Relaxed surfaces of ZrNb7 (P4/mmm)

Miller indices refer to the conventional cell with roughly a = 6.7 Å, c = 3.3 Å. A slab's termination, or an adsorbate's site, needn't be the most stable one. Unless it was free, the lattice is the bulk crystal's, which may come from another functional.

A (110) slab (21 Nb and 3 Zr atoms), relaxed in r2SCAN with the first 8 atoms held:
24
Lattice="3.3267 0 0 0 9.454 0 0 0 26.9003" pbc="T T F"
Zr 0 0 12.227
Nb 1.663 2.446 12.227
Nb 0 4.727 12.227
Nb 1.663 7.008 12.227
Nb 1.663 4.727 14.508
Nb 0 2.364 14.591
Nb 0 7.091 14.591
Nb 1.663 0 14.673
Zr 0 4.727 7.47
Nb 0 0 7.654
Nb 1.663 2.253 7.673
Nb 1.663 7.201 7.673
Nb 1.663 0 9.815
Nb 0 2.394 9.869
Nb 1.663 4.727 9.867
Nb 0 7.06 9.869
Zr 0 4.727 16.941
Nb 0 0 16.976
Nb 1.663 2.298 16.966
Nb 1.663 7.156 16.966
Nb 1.663 0 19.188
Nb 0 2.388 19.188
Nb 0 7.066 19.188
Nb 1.663 4.727 19.268

A (100) slab (14 Nb and 2 Zr atoms), relaxed in r2SCAN with the first 8 atoms held:
16
Lattice="3.3267 0 0 0 6.685 0 0 0 26.6402" pbc="T T F"
Nb 1.663 1.73 10.725
Nb 1.663 4.955 10.725
Zr 0 0 12.455
Nb 0 3.343 12.455
Nb 1.663 1.73 14.185
Nb 1.663 4.955 14.185
Nb 0 0 15.798
Nb 0 3.343 15.798
Nb 1.663 1.637 7.694
Nb 1.663 5.048 7.694
Nb 0 0 9.135
Nb 0 3.343 9.082
Nb 1.663 1.674 17.434
Nb 1.663 5.011 17.434
Nb 0 3.343 18.835
Zr 0 0 19.138

A (201) slab (35 Nb and 5 Zr atoms), relaxed in r2SCAN:
40
Lattice="6.685 0 0 0 9.4317 0 0 0 24.5141" pbc="T T F"
Zr 0 4.694 7.45
Nb 1.685 2.269 7.694
Nb 5 2.269 7.694
Nb 3.343 4.686 7.691
Nb 1.789 7.118 7.657
Nb 4.896 7.118 7.657
Nb 0 9.401 7.722
Nb 3.343 9.392 7.674
Nb 1.702 0.002 9.883
Nb 4.983 0.002 9.883
Nb 3.343 2.336 9.899
Nb 0 2.366 9.892
Nb 1.711 4.651 9.872
Nb 4.974 4.651 9.872
Zr 0 7 9.886
Nb 3.343 7.04 9.919
Nb 1.739 2.4 12.204
Nb 4.946 2.4 12.204
Nb 0 4.671 12.257
Nb 3.343 4.671 12.257
Nb 1.739 6.942 12.31
Nb 4.946 6.942 12.31
Zr 0 9.387 12.257
Nb 3.343 9.387 12.257
Zr 0 2.343 14.628
Nb 3.343 2.302 14.595
Nb 1.711 4.691 14.642
Nb 4.974 4.691 14.642
Nb 0 6.976 14.622
Nb 3.343 7.006 14.616
Nb 1.702 9.341 14.631
Nb 4.983 9.341 14.631
Nb 3.343 4.657 16.823
Nb 1.685 7.073 16.82
Nb 5 7.073 16.82
Nb 0 9.373 16.792
Nb 3.343 9.382 16.84
Nb 1.789 2.224 16.857
Nb 4.896 2.224 16.857
Zr 0 4.648 17.064

A (210) slab (28 Nb and 4 Zr atoms), relaxed in r2SCAN with the first 10 atoms held:
32
Lattice="3.3267 0 0 0 14.9481 0 0 0 26.8538" pbc="T T F"
Nb 1.663 12.732 11.827
Nb 1.663 5.31 11.932
Nb 0 0 12.653
Nb 0 7.474 12.653
Nb 1.663 9.638 13.375
Nb 1.663 2.216 13.479
Nb 0 4.484 14.148
Zr 0 11.958 14.148
Nb 1.663 6.753 14.817
Nb 1.663 14.279 14.922
Nb 1.663 14.358 7.744
Nb 0 1.534 8.326
Zr 0 8.907 8.271
Nb 1.663 3.775 8.927
Nb 1.663 11.219 9
Nb 0 5.895 9.699
Nb 0 13.481 9.656
Nb 1.663 0.714 10.437
Nb 1.663 8.212 10.428
Nb 0 10.443 11.095
Zr 0 3.041 11.193
Nb 0 8.941 15.599
Nb 0 1.495 15.668
Nb 1.663 3.681 16.379
Nb 1.663 11.189 16.418
Nb 0 13.497 17.121
Zr 0 6.073 17.233
Nb 1.663 8.415 17.778
Nb 1.663 0.81 17.874
Nb 0 2.968 18.342
Nb 0 10.519 18.471
Nb 1.663 12.693 19.033

A (101) slab (56 Nb and 8 Zr atoms), relaxed in r2SCAN:
64
Lattice="6.685 0 0 0 14.934 0 0 0 26.9132" pbc="T T F"
Nb 3.343 11.886 7.858
Nb 0 12.058 7.909
Nb 1.734 14.072 8.438
Nb 4.951 14.072 8.438
Nb 1.733 6.484 8.53
Nb 4.952 6.484 8.53
Zr 0 8.858 8.798
Zr 0 1.433 8.915
Nb 3.343 8.738 9.008
Nb 3.343 1.374 9.096
Nb 1.774 3.608 9.713
Nb 4.911 3.608 9.713
Nb 1.715 11.177 9.758
Nb 4.97 11.177 9.758
Nb 0 5.909 10.444
Nb 3.343 5.879 10.493
Nb 0 13.438 10.58
Nb 3.343 13.403 10.567
Nb 1.701 8.114 11.128
Nb 4.984 8.114 11.128
Nb 1.708 0.727 11.27
Nb 4.977 0.727 11.27
Zr 0 2.944 11.911
Zr 0 10.389 11.933
Nb 3.343 2.937 11.967
Nb 3.343 10.391 12.001
Nb 1.717 5.221 12.69
Nb 4.968 5.221 12.69
Nb 1.726 12.737 12.766
Nb 4.959 12.737 12.766
Nb 0 7.406 13.426
Nb 3.343 7.418 13.436
Nb 0 0.005 13.487
Nb 3.343 14.926 13.477
Nb 1.726 9.607 14.147
Nb 4.959 9.607 14.147
Nb 1.717 2.19 14.224
Nb 4.968 2.19 14.224
Nb 3.343 4.473 14.946
Nb 3.343 11.954 14.912
Zr 0 4.467 15.002
Zr 0 11.955 14.98
Nb 1.708 6.684 15.643
Nb 4.977 6.684 15.643
Nb 1.701 14.23 15.785
Nb 4.984 14.23 15.785
Nb 0 8.906 16.333
Nb 3.343 8.942 16.346
Nb 3.343 1.531 16.42
Nb 0 1.502 16.47
Nb 1.774 3.803 17.2
Nb 4.911 3.803 17.2
Nb 1.715 11.167 17.155
Nb 4.97 11.167 17.155
Nb 3.343 6.037 17.817
Nb 3.343 13.607 17.905
Zr 0 5.977 17.998
Zr 0 13.486 18.116
Nb 1.733 0.927 18.384
Nb 4.952 0.927 18.384
Nb 1.734 8.273 18.475
Nb 4.951 8.273 18.475
Nb 0 10.287 19.004
Nb 3.343 10.458 19.055

A (310) slab (35 Nb and 5 Zr atoms), relaxed in r2SCAN with the first 20 atoms held:
40
Lattice="3.3267 0 0 0 21.1398 0 0 0 27.6099" pbc="T T F"
Nb 1.663 3.208 11.654
Zr 0 8.456 11.728
Nb 0 19.026 11.728
Nb 1.663 13.704 11.802
Nb 1.663 21.066 12.748
Nb 0 5.285 12.785
Nb 1.663 10.644 12.822
Nb 0 15.855 12.785
Zr 0 2.114 13.842
Nb 0 12.684 13.842
Nb 1.663 18.006 13.768
Nb 1.663 7.362 13.916
Nb 1.663 4.302 14.936
Nb 0 9.513 14.899
Nb 1.663 14.724 14.862
Nb 0 20.083 14.899
Nb 1.663 11.664 15.882
Nb 1.663 1.02 16.03
Nb 0 6.342 15.956
Zr 0 16.912 15.956
Zr 0 0.102 7.626
Nb 1.663 2.178 8.703
Nb 0 18.044 8.858
Zr 0 14.773 9.641
Nb 0 4.173 9.735
Nb 1.663 20.099 9.654
Nb 0 1.034 10.664
Nb 1.663 16.917 10.707
Nb 1.663 6.177 10.789
Nb 0 11.723 10.916
Nb 1.663 8.459 16.749
Nb 0 13.769 16.91
Nb 0 3.142 17.011
Nb 1.663 19.085 17.004
Nb 1.663 5.169 17.814
Nb 1.663 15.784 18.001
Nb 0 21.063 18.086
Nb 1.663 1.978 18.873
Nb 0 17.886 19.023
Nb 1.663 19.807 19.902

A (421) slab (56 Nb and 8 Zr atoms), relaxed in r2SCAN:
64
Lattice="9.4317 0 0 0.0447 11.5605 0 0 0 24.6876" pbc="T T F"
Zr 7.06 9.785 7.519
Nb 1.91 1.023 7.708
Nb 7.311 1.236 7.829
Nb 7.056 4.05 7.804
Nb 7.196 6.843 7.827
Nb 2.354 6.966 7.814
Nb 2.428 9.664 7.774
Nb 2.445 3.976 7.883
Zr 4.662 0.015 8.708
Nb 9.439 2.887 8.885
Nb 0.046 8.631 8.933
Nb 4.791 3.011 9.022
Nb 0.082 5.828 8.978
Nb 4.738 5.799 8.977
Nb 4.75 8.629 8.966
Nb 9.448 11.507 9.011
Nb 7.126 4.869 10.233
Nb 7.127 10.655 10.237
Zr 2.397 1.949 10.318
Nb 7.083 1.968 10.31
Nb 2.409 4.917 10.296
Nb 2.413 7.758 10.336
Nb 7.131 7.773 10.254
Nb 2.395 10.565 10.305
Nb 4.745 6.805 11.588
Nb 4.778 9.678 11.643
Nb 4.776 0.916 11.702
Zr 0.056 3.846 11.735
Nb 4.756 3.863 11.696
Nb 0.092 6.845 11.705
Nb 0.07 9.665 11.693
Nb 9.412 0.872 11.814
Nb 7.194 8.71 12.873
Nb 7.083 2.737 12.983
Nb 2.419 5.719 12.992
Zr 7.119 5.736 12.952
Nb 2.398 8.666 12.985
Nb 2.441 11.464 13.045
Nb 7.149 11.477 12.994
Nb 2.429 2.777 13.1
Nb 0.043 1.808 14.434
Nb 4.761 1.824 14.352
Nb 4.765 4.665 14.392
Nb 0.092 7.613 14.377
Zr 4.777 7.633 14.37
Nb 4.824 10.577 14.383
Nb 0.048 4.713 14.455
Nb 0.092 10.487 14.451
Nb 2.425 0.952 15.722
Nb 2.437 3.783 15.711
Nb 7.093 3.754 15.709
Nb 2.383 6.571 15.666
Nb 7.203 9.635 15.677
Nb 7.129 0.95 15.755
Nb 7.167 6.695 15.803
Zr 2.512 9.567 15.98
Nb 4.729 5.606 16.805
Nb 4.821 2.616 16.873
Nb 9.41 2.739 16.861
Nb 0.119 5.532 16.884
Nb 9.295 8.346 16.858
Nb 4.791 11.478 16.913
Nb 5.264 8.558 16.98
Zr 0.159 11.357 17.168
